Relaxed surfaces of W2Ti9O24 (P21)

Miller indices refer to the conventional cell with roughly a = 29.6 Å, b = 4.7 Å, c = 5.4 Å, beta = 94.7°. A slab's termination, or an adsorbate's site, needn't be the most stable one. Unless it was free, the lattice is the bulk crystal's, which may come from another functional.

A (100) slab with H added as an adsorbate (HO96Ti36W8, net moment 1 μB), relaxed in r2SCAN+U with the first 42 atoms held:
141
Lattice="4.6816 5.4334 0 -4.6816 5.4334 0 0 0 44.2796" pbc="T T F"
O -2.658 6.643 6.192
O 2.024 6.643 6.193
O -0.243 2.297 7.329
O 0.104 5.009 7.275
O -0.243 7.731 7.329
O 0.104 10.442 7.275
W -3.527 6.463 7.641
W 1.154 6.463 7.641
Ti -1.122 3.706 8.017
Ti -1.122 9.141 8.017
O 1.994 2.689 8.618
O -2.163 5.417 8.643
O 2.519 5.417 8.643
O 1.994 8.123 8.619
O 0.264 1.106 9.702
O -0.401 3.835 9.688
O 0.264 6.539 9.702
O -0.401 9.268 9.688
Ti 1.127 2.687 10.429
Ti -1.169 5.451 10.39
Ti 3.512 5.451 10.39
Ti 1.127 8.12 10.429
O -2.712 4.305 11.131
O 1.969 4.305 11.131
O -2.107 7.026 11.136
O 2.574 7.026 11.136
O 0.234 2.753 12.146
O -0.366 5.472 12.148
O 4.316 5.472 12.148
O 0.234 8.186 12.146
Ti -1.213 1.62 12.9
Ti -3.554 4.348 12.854
Ti 1.128 4.348 12.854
Ti -1.213 7.053 12.9
O -2.106 3.215 13.608
O 2.575 3.215 13.608
O -2.706 5.93 13.606
O 1.975 5.93 13.606
O -0.372 1.663 14.623
O 0.233 4.375 14.618
O -0.372 7.096 14.623
O 0.233 9.808 14.618
Ti -1.222 3.288 15.327
Ti -1.221 8.705 15.332
Ti -3.53 5.95 15.364
Ti 1.169 5.94 15.362
O 2.599 4.86 16.043
O -2.076 4.86 16.063
O -2.734 7.563 16.066
O 1.94 7.566 16.069
O 0.213 0.494 17.108
O -0.361 3.279 17.115
O 0.211 5.919 17.125
O -0.352 8.709 17.115
Ti 1.119 2.298 17.825
Ti 1.141 7.725 17.821
W -1.198 4.959 18.024
W 3.487 4.953 18.024
O -2.604 3.74 18.35
O 2.068 3.74 18.336
O -2.136 6.417 18.351
O 2.536 6.418 18.351
O -0.437 10.128 19.611
O 0.451 1.972 19.674
O -0.453 4.703 19.651
O 0.449 7.398 19.7
O -2.066 2.918 21.014
O -2.539 5.655 21.02
O 2.138 5.691 21.01
O -2.043 8.332 20.982
W 1.271 1.771 21.258
W 1.184 7.154 21.301
Ti -1.136 4.395 21.462
Ti 3.634 4.486 21.505
O 0.379 3.406 22.225
O -0.2 6.179 22.241
O -0.167 0.789 22.266
O 0.387 8.807 22.266
O -1.924 4.53 23.304
O 2.108 7.239 23.321
O -2.563 7.253 23.325
O 2.735 4.534 23.364
Ti 1.276 3.43 23.936
Ti 3.585 6.128 23.933
Ti -1.16 6.148 23.98
Ti 1.293 8.797 23.964
O -4.284 5.002 24.75
O -0.198 2.304 24.766
O 0.39 5.006 24.758
O -0.201 7.726 24.767
O -2.536 3.459 25.765
O 2.144 3.453 25.779
O -1.953 6.179 25.769
O 2.73 6.186 25.785
Ti -1.067 2.33 26.415
Ti -3.451 5.005 26.409
Ti 1.265 5.024 26.421
Ti -1.087 7.776 26.441
O 0.392 1.184 27.239
O 0.385 6.622 27.244
O -0.184 3.907 27.257
O -0.183 9.336 27.253
O -2.516 5.085 28.247
O -1.953 2.374 28.261
O 2.169 5.087 28.265
O -1.95 7.796 28.268
Ti -1.113 3.945 28.944
Ti -3.398 6.638 28.862
Ti 1.273 6.676 28.878
Ti -1.098 9.384 28.976
O 0.414 2.798 29.722
O -0.172 5.538 29.745
O 4.512 5.524 29.743
O 0.42 8.238 29.748
O -1.915 4.002 30.743
O -2.503 6.688 30.748
O 2.197 6.688 30.726
O 2.753 3.983 30.754
Ti 1.242 2.755 31.354
Ti -1.066 5.616 31.388
Ti 3.604 5.612 31.414
Ti 1.283 8.171 31.439
O -0.143 1.703 32.187
O 0.423 4.414 32.175
O -0.112 7.113 32.208
O 0.444 9.868 32.199
O -2.389 2.895 33.227
O 2.259 2.915 33.275
O 2.711 5.614 33.254
O -1.859 5.622 33.353
Ti 1.209 4.507 33.744
Ti -3.48 4.495 33.804
W -1.013 1.796 34.211
W -1.156 7.263 34.225
O 0.313 0.517 34.558
O -0.008 3.264 34.616
O 0.01 8.639 34.605
O 0.42 5.995 34.762
H 1.122 6.498 35.252
O 2.668 7.061 35.608
O -1.957 7.129 35.712

A (100) slab with H added as an adsorbate (HO96Ti36W8, net moment 1 μB), relaxed in r2SCAN+U with the first 42 atoms held:
141
Lattice="4.6816 5.4334 0 -4.6816 5.4334 0 0 0 44.2796" pbc="T T F"
O -2.658 6.643 6.192
O 2.024 6.643 6.193
O -0.243 2.297 7.329
O 0.104 5.009 7.275
O -0.243 7.731 7.329
O 0.104 10.442 7.275
W -3.527 6.463 7.641
W 1.154 6.463 7.641
Ti -1.122 3.706 8.017
Ti -1.122 9.141 8.017
O 1.994 2.689 8.618
O -2.163 5.417 8.643
O 2.519 5.417 8.643
O 1.994 8.123 8.619
O 0.264 1.106 9.702
O -0.401 3.835 9.688
O 0.264 6.539 9.702
O -0.401 9.268 9.688
Ti 1.127 2.687 10.429
Ti -1.169 5.451 10.39
Ti 3.512 5.451 10.39
Ti 1.127 8.12 10.429
O -2.712 4.305 11.131
O 1.969 4.305 11.131
O -2.107 7.026 11.136
O 2.574 7.026 11.136
O 0.234 2.753 12.146
O -0.366 5.472 12.148
O 4.316 5.472 12.148
O 0.234 8.186 12.146
Ti -1.213 1.62 12.9
Ti -3.554 4.348 12.854
Ti 1.128 4.348 12.854
Ti -1.213 7.053 12.9
O -2.106 3.215 13.608
O 2.575 3.215 13.608
O -2.706 5.93 13.606
O 1.975 5.93 13.606
O -0.372 1.663 14.623
O 0.233 4.375 14.618
O -0.372 7.096 14.623
O 0.233 9.808 14.618
Ti -1.224 3.278 15.331
Ti -1.224 8.722 15.326
Ti -3.518 5.948 15.358
Ti 1.151 5.952 15.362
O -2.081 4.861 16.043
O 2.606 4.861 16.061
O -2.742 7.568 16.069
O 1.945 7.565 16.063
O 0.211 0.485 17.124
O -0.352 3.275 17.113
O 0.213 5.927 17.108
O -0.361 8.714 17.114
Ti 1.137 2.295 17.823
Ti 1.117 7.732 17.82
W -1.198 4.956 18.02
W 3.484 4.961 18.02
O -2.614 3.74 18.331
O 2.077 3.741 18.345
O 2.546 6.419 18.347
O -2.146 6.419 18.351
O -0.441 4.689 19.608
O -0.453 10.133 19.647
O 0.447 1.961 19.7
O 0.439 7.4 19.663
O -2.054 2.889 20.975
O 2.133 5.647 21.008
O -2.55 5.684 21.01
O -2.072 8.344 21.008
W 1.257 7.195 21.246
W 1.177 1.712 21.305
Ti 3.532 4.39 21.452
Ti -1.056 4.473 21.497
O -0.21 0.74 22.236
O 0.368 8.827 22.214
O 0.38 3.368 22.262
O -0.175 6.21 22.257
O 2.748 4.524 23.296
O -2.581 7.233 23.317
O 2.105 7.243 23.314
O -1.955 4.521 23.356
Ti -1.107 6.124 23.924
Ti 1.269 8.85 23.915
Ti 1.28 3.374 23.968
Ti 3.506 6.14 23.976
O 0.373 10.429 24.74
O -0.212 2.285 24.756
O 0.393 4.992 24.751
O -0.208 7.725 24.76
O -2.552 3.445 25.765
O 2.139 3.447 25.765
O -1.968 6.172 25.775
O 2.721 6.174 25.762
Ti -1.093 2.352 26.426
Ti -3.435 5.016 26.386
Ti 1.236 5.002 26.431
Ti -1.076 7.747 26.408
O 0.372 1.177 27.231
O -0.196 3.896 27.244
O 0.38 6.608 27.235
O -0.195 9.326 27.249
O -2.53 5.075 28.243
O -1.963 2.367 28.25
O 2.155 5.079 28.25
O -1.966 7.786 28.264
Ti -3.416 6.638 28.847
Ti 1.27 6.654 28.875
Ti -1.087 9.355 28.943
Ti -1.143 3.947 28.966
O 0.397 2.791 29.714
O -0.187 5.53 29.738
O 4.5 5.514 29.733
O 0.411 8.229 29.739
O -1.93 3.991 30.731
O 2.736 3.973 30.749
O -2.517 6.678 30.744
O 2.183 6.679 30.713
Ti 1.23 2.75 31.343
Ti -1.067 5.641 31.394
Ti 3.594 5.586 31.393
Ti 1.291 8.172 31.425
O -0.159 1.693 32.181
O 0.406 4.406 32.168
O -0.125 7.105 32.196
O 0.432 9.856 32.19
O -2.407 2.889 33.211
O 2.696 5.603 33.243
O 2.246 2.905 33.275
O -1.873 5.616 33.347
Ti 1.195 4.497 33.736
Ti -3.493 4.474 33.795
W -1.016 1.775 34.195
W -1.174 7.251 34.228
O 0.304 0.504 34.555
O -0.026 3.253 34.601
O -0.005 8.628 34.6
O 0.404 5.987 34.752
H 1.116 6.489 35.232
O 2.648 7.047 35.583
O -1.972 7.121 35.715

A (100) slab with H added as an adsorbate (HO96Ti36W8, net moment 1 μB), relaxed in r2SCAN+U with the first 42 atoms held:
141
Lattice="4.6816 5.4334 0 -4.6816 5.4334 0 0 0 44.2796" pbc="T T F"
O -2.034 7.056 6.192
O 2.648 7.057 6.193
O 0.231 0.535 7.335
O -0.114 3.258 7.275
O 0.231 5.969 7.334
O -0.113 8.691 7.275
W -1.171 1.809 7.644
W -1.171 7.243 7.644
Ti -3.567 4.563 8.012
Ti 1.114 4.564 8.012
O 2.152 2.851 8.642
O -2.005 5.577 8.62
O 2.677 5.577 8.62
O 2.153 8.284 8.642
O -0.277 1.729 9.701
O 0.387 4.436 9.689
O -0.277 7.163 9.701
O 0.387 9.87 9.689
Ti 1.154 2.821 10.403
Ti -1.112 5.571 10.422
Ti 3.57 5.571 10.422
Ti 1.154 8.254 10.403
O -1.984 3.966 11.13
O 2.698 3.966 11.13
O -2.585 6.676 11.137
O 2.097 6.676 11.137
O 0.352 2.792 12.145
O -0.242 5.513 12.143
O 4.44 5.513 12.143
O 0.352 8.226 12.145
Ti -1.157 3.932 12.86
Ti -3.442 6.641 12.879
Ti 1.239 6.641 12.879
Ti -1.157 9.365 12.86
O -1.997 2.347 13.613
O -2.577 5.064 13.613
O 2.105 5.064 13.613
O -1.997 7.78 13.613
O 0.344 1.172 14.619
O -0.236 3.888 14.618
O 0.344 6.605 14.619
O -0.236 9.321 14.618
Ti -1.102 7.744 15.347
Ti -1.099 2.308 15.353
Ti -3.497 5.018 15.373
Ti 1.187 5.019 15.375
O -2.582 3.442 16.092
O 2.101 3.441 16.089
O -1.988 6.161 16.085
O 2.691 6.163 16.088
O -0.245 2.276 17.098
O 0.354 4.986 17.104
O -0.241 7.706 17.097
O 0.354 10.416 17.104
Ti 1.231 3.388 17.816
Ti -1.186 6.141 17.825
Ti 3.511 6.131 17.833
Ti 1.231 8.804 17.81
O -1.954 4.516 18.547
O 2.72 4.519 18.544
O -2.613 7.226 18.522
O 2.064 7.225 18.545
O -0.225 0.725 19.588
O 0.339 3.376 19.593
O -0.222 6.168 19.606
O 0.347 8.806 19.596
Ti -1.153 4.358 20.299
Ti 3.554 4.353 20.308
W 1.178 1.697 20.502
W 1.18 7.123 20.504
O -2.094 2.916 20.829
O -2.544 5.67 20.83
O 2.129 5.671 20.831
O -2.084 8.349 20.815
O 0.428 1.952 22.093
O 0.444 7.376 22.137
O -0.452 4.682 22.174
O -0.456 10.108 22.151
O -2.624 3.725 23.492
O 2.032 3.747 23.462
O -2.142 6.385 23.489
O 2.531 6.42 23.503
W 3.401 4.87 23.731
W -1.195 4.916 23.77
Ti 1.045 2.156 23.99
Ti 1.12 7.682 23.953
O 0.157 0.418 24.742
O -0.396 3.271 24.744
O 0.19 5.894 24.721
O -0.391 8.676 24.708
O -2.119 4.837 25.8
O 2.55 4.827 25.806
O 1.909 7.541 25.786
O -2.746 7.535 25.852
Ti -1.282 3.304 26.448
Ti -3.601 5.935 26.4
Ti -1.295 8.68 26.436
Ti 1.137 5.931 26.451
O -0.413 1.637 27.224
O -0.399 7.063 27.228
O 0.185 4.352 27.253
O 0.185 9.77 27.257
O -2.156 3.184 28.244
O 2.528 3.185 28.264
O -2.744 5.891 28.264
O 1.936 5.905 28.255
Ti -1.256 1.621 28.851
Ti -3.592 4.327 28.932
Ti -1.268 7.013 28.861
Ti 1.079 4.313 28.968
O 0.172 2.73 29.729
O -0.423 5.451 29.738
O 4.258 5.46 29.713
O 0.173 8.15 29.734
O -2.773 4.254 30.74
O -2.199 7.003 30.721
O 2.497 7.001 30.741
O 1.922 4.273 30.751
Ti 1.089 2.648 31.41
Ti -1.279 5.528 31.44
Ti 3.427 5.51 31.355
Ti 1.07 8.091 31.372
O 0.14 1.119 32.179
O -0.448 3.821 32.19
O 0.107 6.575 32.203
O -0.428 9.276 32.166
O 1.965 2.642 33.243
O -2.294 5.361 33.218
O 2.422 5.343 33.266
O 1.855 8.069 33.347
Ti -1.209 9.18 33.737
Ti -1.208 3.759 33.792
W 1.149 6.425 34.215
W -3.677 6.46 34.202
O -0.319 2.305 34.548
O -0.016 5.048 34.594
O 0.006 10.422 34.609
O -0.426 7.693 34.757
H -1.128 7.193 35.253
O -2.673 6.631 35.596
O 1.949 6.556 35.703

A (100) slab with H added as an adsorbate (HO96Ti36W8), relaxed in r2SCAN+U with the first 42 atoms held:
141
Lattice="4.6816 5.4334 0 -4.6816 5.4334 0 0 0 44.2796" pbc="T T F"
O -2.658 6.643 6.192
O 2.024 6.643 6.193
O -0.243 2.297 7.329
O 0.104 5.009 7.275
O -0.243 7.731 7.329
O 0.104 10.442 7.275
W -3.527 6.463 7.641
W 1.154 6.463 7.641
Ti -1.122 3.706 8.017
Ti -1.122 9.141 8.017
O 1.994 2.689 8.618
O -2.163 5.417 8.643
O 2.519 5.417 8.643
O 1.994 8.123 8.619
O 0.264 1.106 9.702
O -0.401 3.835 9.688
O 0.264 6.539 9.702
O -0.401 9.268 9.688
Ti 1.127 2.687 10.429
Ti -1.169 5.451 10.39
Ti 3.512 5.451 10.39
Ti 1.127 8.12 10.429
O -2.712 4.305 11.131
O 1.969 4.305 11.131
O -2.107 7.026 11.136
O 2.574 7.026 11.136
O 0.234 2.753 12.146
O -0.366 5.472 12.148
O 4.316 5.472 12.148
O 0.234 8.186 12.146
Ti -1.213 1.62 12.9
Ti -3.554 4.348 12.854
Ti 1.128 4.348 12.854
Ti -1.213 7.053 12.9
O -2.106 3.215 13.608
O 2.575 3.215 13.608
O -2.706 5.93 13.606
O 1.975 5.93 13.606
O -0.372 1.663 14.623
O 0.233 4.375 14.618
O -0.372 7.096 14.623
O 0.233 9.808 14.618
Ti -1.22 3.276 15.328
Ti -1.221 8.709 15.328
Ti -3.523 5.942 15.364
Ti 1.159 5.942 15.364
O -2.076 4.866 16.055
O 2.605 4.865 16.055
O -2.741 7.57 16.065
O 1.941 7.57 16.066
O 0.213 0.489 17.119
O -0.36 3.28 17.117
O 0.214 5.923 17.119
O -0.36 8.713 17.118
Ti 1.128 2.297 17.82
Ti 1.128 7.731 17.821
W -1.203 4.959 18.021
W 3.478 4.959 18.023
O -2.614 3.755 18.343
O 2.067 3.754 18.343
O -2.133 6.428 18.343
O 2.549 6.428 18.344
O -0.458 4.704 19.639
O -0.46 10.138 19.641
O 0.444 1.972 19.678
O 0.447 7.407 19.68
O -2.084 2.932 20.988
O -2.562 5.681 20.977
O 2.121 5.681 20.979
O -2.087 8.363 20.988
W 1.186 1.72 21.287
W 1.189 7.155 21.289
Ti -1.126 4.396 21.473
Ti 3.548 4.395 21.478
O -0.226 0.757 22.204
O 0.345 3.401 22.208
O -0.226 6.19 22.202
O 0.345 8.835 22.206
O -1.953 4.539 23.261
O 2.729 4.54 23.263
O -2.618 7.246 23.27
O 2.067 7.248 23.272
Ti 1.238 3.412 23.963
Ti -1.184 6.164 23.959
Ti 3.498 6.177 23.96
Ti 1.229 8.867 23.958
O -0.24 2.305 24.711
O -4.316 5.01 24.707
O 0.361 5.012 24.696
O -0.236 7.737 24.704
O -2.572 3.468 25.719
O 2.107 3.474 25.719
O -1.982 6.195 25.719
O 2.694 6.196 25.724
Ti -1.11 2.359 26.439
Ti -3.465 5.028 26.422
Ti 1.195 5.045 26.396
Ti -1.096 7.798 26.416
O 0.356 1.206 27.185
O -0.225 3.923 27.202
O 0.352 6.641 27.197
O -0.226 9.355 27.201
O -1.983 2.382 28.211
O -2.558 5.107 28.205
O 2.119 5.096 28.194
O -1.985 7.811 28.2
Ti -3.442 6.682 28.846
Ti 1.241 6.656 28.863
Ti -1.176 9.384 28.94
Ti -1.112 3.955 28.969
O 0.37 2.826 29.699
O -0.208 5.547 29.706
O 4.465 5.547 29.676
O 0.369 8.262 29.689
O -1.977 4.018 30.702
O 2.697 4.029 30.686
O -2.539 6.715 30.673
O 2.15 6.724 30.692
Ti 3.597 5.64 31.322
Ti 1.201 8.228 31.337
Ti 1.222 2.745 31.423
Ti -1.135 5.648 31.392
O 0.363 9.86 32.143
O -0.172 1.69 32.157
O 0.308 4.4 32.2
O -0.159 7.142 32.152
O 2.232 2.936 33.167
O -2.039 5.686 33.187
O -2.343 2.966 33.317
O 2.628 5.656 33.252
Ti -3.543 4.583 33.752
Ti 1.117 4.562 33.763
W -1.234 1.691 34.212
W -1.118 7.261 34.187
O 0.213 0.499 34.565
O 0.156 5.903 34.569
O -0.026 8.66 34.557
O 0.146 3.109 34.812
H 0.822 2.596 35.309
O -2.117 7.219 35.583
O 2.636 7.02 35.692

A (100) slab with H added as an adsorbate (HO96Ti36W8, net moment 1 μB), relaxed in r2SCAN+U with the first 42 atoms held:
141
Lattice="4.6816 5.4334 0 -4.6816 5.4334 0 0 0 44.2796" pbc="T T F"
O -2.658 6.643 6.192
O 2.024 6.643 6.193
O -0.243 2.297 7.329
O 0.104 5.009 7.275
O -0.243 7.731 7.329
O 0.104 10.442 7.275
W -3.527 6.463 7.641
W 1.154 6.463 7.641
Ti -1.122 3.706 8.017
Ti -1.122 9.141 8.017
O 1.994 2.689 8.618
O -2.163 5.417 8.643
O 2.519 5.417 8.643
O 1.994 8.123 8.619
O 0.264 1.106 9.702
O -0.401 3.835 9.688
O 0.264 6.539 9.702
O -0.401 9.268 9.688
Ti 1.127 2.687 10.429
Ti -1.169 5.451 10.39
Ti 3.512 5.451 10.39
Ti 1.127 8.12 10.429
O -2.712 4.305 11.131
O 1.969 4.305 11.131
O -2.107 7.026 11.136
O 2.574 7.026 11.136
O 0.234 2.753 12.146
O -0.366 5.472 12.148
O 4.316 5.472 12.148
O 0.234 8.186 12.146
Ti -1.213 1.62 12.9
Ti -3.554 4.348 12.854
Ti 1.128 4.348 12.854
Ti -1.213 7.053 12.9
O -2.106 3.215 13.608
O 2.575 3.215 13.608
O -2.706 5.93 13.606
O 1.975 5.93 13.606
O -0.372 1.663 14.623
O 0.233 4.375 14.618
O -0.372 7.096 14.623
O 0.233 9.808 14.618
Ti -1.224 3.273 15.331
Ti -1.223 8.714 15.327
Ti -3.517 5.941 15.359
Ti 1.157 5.948 15.365
O -2.083 4.86 16.046
O 2.605 4.858 16.062
O -2.741 7.565 16.07
O 1.947 7.563 16.066
O 0.209 0.484 17.126
O -0.353 3.275 17.113
O 0.211 5.926 17.11
O -0.36 8.712 17.116
Ti 1.135 2.291 17.823
Ti 1.117 7.728 17.827
W -1.199 4.953 18.019
W 3.484 4.957 18.025
O -2.613 3.736 18.336
O 2.076 3.738 18.347
O -2.149 6.415 18.353
O 2.544 6.414 18.351
O -0.442 4.688 19.61
O 0.444 1.959 19.7
O 0.443 7.4 19.673
O -0.457 10.13 19.653
O -2.054 2.884 20.982
O 2.129 5.641 21.016
O -2.559 5.675 21.009
O -2.075 8.336 21.012
W 1.174 1.706 21.304
W 1.255 7.189 21.26
Ti 3.529 4.383 21.458
Ti -1.059 4.465 21.49
O -0.215 0.735 22.239
O 0.366 8.827 22.222
O 0.376 3.365 22.264
O -0.184 6.206 22.259
O 2.744 4.515 23.302
O -2.59 7.223 23.315
O 2.1 7.236 23.319
O -1.956 4.513 23.354
Ti -1.124 6.118 23.924
Ti 1.259 8.865 23.929
Ti 1.276 3.365 23.965
Ti 3.5 6.146 23.975
O 0.382 4.981 24.746
O -0.218 2.274 24.763
O -0.21 7.715 24.757
O 0.373 10.419 24.754
O -2.553 3.439 25.773
O 2.132 3.444 25.765
O -1.969 6.169 25.774
O 2.708 6.166 25.766
Ti -1.104 2.332 26.441
Ti -3.434 5.002 26.423
Ti 1.217 4.997 26.412
Ti -1.076 7.742 26.397
O 0.366 1.17 27.238
O 0.372 6.598 27.243
O -0.2 3.885 27.253
O -0.199 9.317 27.256
O 2.147 5.066 28.243
O -1.972 2.349 28.262
O -2.529 5.074 28.256
O -1.974 7.783 28.253
Ti -3.415 6.647 28.862
Ti 1.265 6.622 28.878
Ti -1.146 9.341 28.932
Ti -1.1 3.919 28.988
O 0.387 2.779 29.748
O 4.495 5.504 29.725
O 0.392 8.208 29.741
O -0.18 5.5 29.754
O -1.96 3.975 30.747
O 2.722 3.988 30.731
O -2.51 6.676 30.717
O 2.178 6.679 30.731
Ti 3.615 5.574 31.338
Ti 1.234 2.697 31.45
Ti -1.117 5.6 31.42
Ti 1.228 8.173 31.373
O -0.143 1.633 32.201
O 0.327 4.349 32.249
O -0.125 7.088 32.196
O 0.387 9.808 32.194
O 2.264 2.892 33.214
O -2.019 5.637 33.234
O 2.645 5.61 33.29
O -2.314 2.914 33.353
Ti -3.517 4.532 33.797
Ti 1.138 4.509 33.801
W -1.21 1.64 34.238
W -1.099 7.209 34.225
O 0.23 0.441 34.608
O 0.178 5.843 34.609
O 0.012 8.6 34.596
O 0.173 3.049 34.848
H 0.852 2.533 35.337
O -2.094 7.169 35.625
O 2.66 6.974 35.72

A (100) slab with H added as an adsorbate (HO96Ti36W8, net moment 1 μB), relaxed in r2SCAN+U with the first 42 atoms held:
141
Lattice="4.6816 5.4334 0 -4.6816 5.4334 0 0 0 44.2796" pbc="T T F"
O -2.034 7.056 6.192
O 2.648 7.057 6.193
O 0.231 0.535 7.335
O -0.114 3.258 7.275
O 0.231 5.969 7.334
O -0.113 8.691 7.275
W -1.171 1.809 7.644
W -1.171 7.243 7.644
Ti -3.567 4.563 8.012
Ti 1.114 4.564 8.012
O 2.152 2.851 8.642
O -2.005 5.577 8.62
O 2.677 5.577 8.62
O 2.153 8.284 8.642
O -0.277 1.729 9.701
O 0.387 4.436 9.689
O -0.277 7.163 9.701
O 0.387 9.87 9.689
Ti 1.154 2.821 10.403
Ti -1.112 5.571 10.422
Ti 3.57 5.571 10.422
Ti 1.154 8.254 10.403
O -1.984 3.966 11.13
O 2.698 3.966 11.13
O -2.585 6.676 11.137
O 2.097 6.676 11.137
O 0.352 2.792 12.145
O -0.242 5.513 12.143
O 4.44 5.513 12.143
O 0.352 8.226 12.145
Ti -1.157 3.932 12.86
Ti -3.442 6.641 12.879
Ti 1.239 6.641 12.879
Ti -1.157 9.365 12.86
O -1.997 2.347 13.613
O -2.577 5.064 13.613
O 2.105 5.064 13.613
O -1.997 7.78 13.613
O 0.344 1.172 14.619
O -0.236 3.888 14.618
O 0.344 6.605 14.619
O -0.236 9.321 14.618
Ti -1.101 2.311 15.353
Ti -3.496 5.02 15.375
Ti 1.185 5.02 15.375
Ti -1.102 7.744 15.352
O -2.581 3.44 16.091
O 2.101 3.44 16.09
O -1.989 6.161 16.087
O 2.692 6.161 16.087
O -0.242 2.273 17.098
O 0.355 4.984 17.104
O -0.242 7.707 17.098
O 0.355 10.417 17.104
Ti 1.232 3.376 17.813
Ti -1.179 6.133 17.831
Ti 3.499 6.132 17.832
Ti 1.23 8.81 17.814
O -1.956 4.517 18.544
O 2.725 4.516 18.546
O -2.616 7.222 18.532
O 2.066 7.223 18.532
O -0.227 0.73 19.599
O 0.345 3.372 19.595
O -0.225 6.164 19.599
O 0.345 8.806 19.597
Ti -1.138 4.345 20.306
Ti 3.543 4.345 20.313
W 1.176 1.685 20.506
W 1.177 7.12 20.509
O -2.084 2.904 20.815
O -2.557 5.661 20.821
O 2.125 5.662 20.823
O -2.086 8.337 20.816
O 0.442 1.948 22.12
O -0.448 4.695 22.143
O 0.447 7.385 22.122
O -0.457 10.121 22.153
O -2.136 6.419 23.438
O -2.608 3.744 23.457
O 2.062 3.739 23.452
O 2.543 6.413 23.453
W 3.48 4.949 23.763
W -1.188 4.96 23.751
Ti 1.133 2.284 23.968
Ti 1.117 7.733 23.977
O 0.209 0.477 24.671
O -0.363 3.272 24.671
O 0.204 5.91 24.67
O -0.365 8.704 24.675
O -2.085 4.858 25.738
O 2.596 4.855 25.739
O -2.752 7.553 25.725
O 1.936 7.559 25.728
Ti -1.217 3.306 26.432
Ti -3.533 5.927 26.429
Ti 1.175 5.946 26.454
Ti -1.252 8.723 26.487
O -0.377 1.656 27.161
O 0.222 4.364 27.171
O -0.378 7.087 27.169
O 0.22 9.803 27.173
O -2.12 3.208 28.174
O 2.563 3.201 28.185
O -2.719 5.91 28.187
O 1.968 5.927 28.191
Ti -1.194 1.648 28.842
Ti -1.215 7.024 28.863
Ti -3.545 4.318 28.954
Ti 1.064 4.339 28.983
O 0.206 2.755 29.649
O -0.382 5.468 29.648
O 4.307 5.48 29.649
O 0.211 8.173 29.669
O -2.156 7.012 30.646
O -2.723 4.28 30.651
O 1.966 4.294 30.677
O 2.545 7.025 30.676
Ti 3.517 5.542 31.345
Ti 1.18 2.71 31.449
Ti -1.315 5.497 31.446
Ti 1.086 8.039 31.383
O 0.19 1.142 32.122
O -0.402 3.816 32.104
O 0.161 6.58 32.114
O -0.353 9.313 32.097
O -2.202 5.37 33.116
O 1.999 2.688 33.169
O 2.49 5.38 33.187
O 1.893 8.077 33.261
Ti -1.137 3.71 33.758
Ti -1.058 9.27 33.753
W 1.206 6.418 34.174
W -3.548 6.522 34.17
O -0.296 2.339 34.525
O 0.065 5.043 34.532
O 0.074 10.401 34.557
O -0.358 7.678 34.679
H -1.076 7.181 35.16
O -2.545 6.643 35.563
O 2.013 6.559 35.655
